Relaxed surfaces of Ti2VGa (Cmcm)

Miller indices refer to the conventional cell with roughly a = 6.1 Å, b = 9.2 Å, c = 4.5 Å. A slab's termination, or an adsorbate's site, needn't be the most stable one. Unless it was free, the lattice is the bulk crystal's, which may come from another functional.

A (110) slab (6 Ga, 12 Ti and 6 V atoms, net moment 9.1 μB), relaxed in r2SCAN:
24
Lattice="4.4878 0 0 0 5.5034 0 0 0 28.6107" pbc="T T F"
Ti 3.366 1.77 7.452
Ga 3.366 4.528 7.569
Ti 1.122 3.376 8.374
V 1.122 0.698 8.596
V 3.366 2.678 9.878
Ti 3.366 0.024 10.01
Ga 1.122 4.281 10.939
Ti 1.122 1.615 11.071
Ti 3.366 3.879 12.441
Ga 3.366 1.197 12.567
Ti 1.122 5.487 13.519
V 1.122 2.815 13.654
V 3.366 4.779 14.957
Ti 3.366 2.108 15.092
Ga 1.122 0.894 16.044
Ti 1.122 3.715 16.169
Ti 3.366 0.476 17.54
Ga 3.366 3.313 17.672
Ti 1.122 2.067 18.601
V 1.122 4.916 18.733
V 3.366 1.393 20.015
Ti 3.366 4.219 20.237
Ga 1.122 3.067 21.042
Ti 1.122 0.321 21.159

A (010) slab (6 Ga, 12 Ti and 6 V atoms, net moment 13.9 μB), relaxed in r2SCAN:
24
Lattice="4.4878 0 0 0 6.1286 0 0 0 26.7238" pbc="T T F"
Ga 1.122 0 7.331
V 1.122 3.064 7.701
Ti 3.366 1.456 7.825
Ti 3.366 4.672 7.825
Ti 1.122 1.489 9.781
Ti 1.122 4.64 9.781
V 3.366 3.064 9.922
Ga 3.366 0 10.211
Ga 1.122 3.064 11.944
V 1.122 0 12.195
Ti 3.366 1.586 12.383
Ti 3.366 4.543 12.383
Ti 1.122 1.586 14.341
Ti 1.122 4.543 14.341
V 3.366 0 14.529
Ga 3.366 3.064 14.78
Ga 1.122 0 16.513
V 1.122 3.064 16.802
Ti 3.366 1.489 16.942
Ti 3.366 4.64 16.942
Ti 1.122 1.456 18.899
Ti 1.122 4.672 18.899
V 3.366 3.064 19.023
Ga 3.366 0 19.393

A (001) slab (6 Ga, 12 Ti and 6 V atoms, net moment 10.7 μB), relaxed in r2SCAN:
24
Lattice="5.5034 0 0 -2.091 5.0907 0 0 0 25.9195" pbc="T T F"
Ga 4.303 0.804 7.299
Ti 1.577 0.667 7.424
Ti 3.394 3.379 7.424
V 0.642 3.259 7.472
Ti 0.015 1.74 9.567
V 2.699 1.88 9.558
Ga -0.873 4.274 9.635
Ti 1.809 4.416 9.567
Ti 1.63 0.686 11.849
Ga 4.309 0.801 11.832
V 0.721 3.205 11.836
Ti 3.397 3.322 11.849
Ti 0.015 1.769 14.07
V 2.691 1.885 14.083
Ga -0.896 4.29 14.088
Ti 1.782 4.405 14.07
Ga 4.286 0.816 16.285
Ti 1.604 0.675 16.352
V 0.713 3.211 16.362
Ti 3.397 3.351 16.352
V 2.771 1.832 18.448
Ti 0.018 1.712 18.496
Ti 1.836 4.423 18.496
Ga -0.891 4.286 18.621

A (221) slab (10 Ga, 20 Ti and 10 V atoms, net moment 19.9 μB), relaxed in r2SCAN:
40
Lattice="5.5034 0 0 2.091 10.3188 0 0 0 23.8445" pbc="T T F"
Ti 2.113 2.509 7.388
Ga 3.511 7.837 7.368
Ti 3.683 5.151 7.543
Ti 6.204 7.659 7.478
V 4.83 2.604 7.614
Ga 6.444 4.917 7.673
Ti 2.151 10.18 7.656
V 4.929 10.206 7.668
Ti 2.146 6.53 9.503
Ga 1.234 1.381 9.612
V 4.83 6.464 9.581
Ti 3.917 1.294 9.67
V 2.797 3.839 9.669
Ti 3.721 9.022 9.769
Ti 5.463 3.765 9.894
Ga 6.415 8.922 9.875
Ga 1.232 5.295 11.729
Ti 5.524 0.127 11.792
Ti 3.897 5.205 11.848
V 2.707 0.049 11.908
V 2.797 7.758 11.936
Ti 1.607 2.602 11.997
Ga 4.271 2.512 12.115
Ti 5.482 7.68 12.052
Ti 5.544 4.043 13.95
Ga 6.683 9.204 13.969
Ti 3.873 9.104 14.076
V 2.707 3.969 14.175
Ga 4.269 6.427 14.232
Ti 1.586 6.513 14.175
V 0.673 1.344 14.263
Ti 3.357 1.278 14.342
Ga 4.563 2.891 16.172
V 6.176 5.203 16.231
V 2.665 7.92 16.177
Ti 5.443 7.946 16.189
Ti 1.82 2.656 16.301
Ti 4.803 0.148 16.366
Ti 3.391 5.299 16.457
Ga 4.083 10.289 16.476
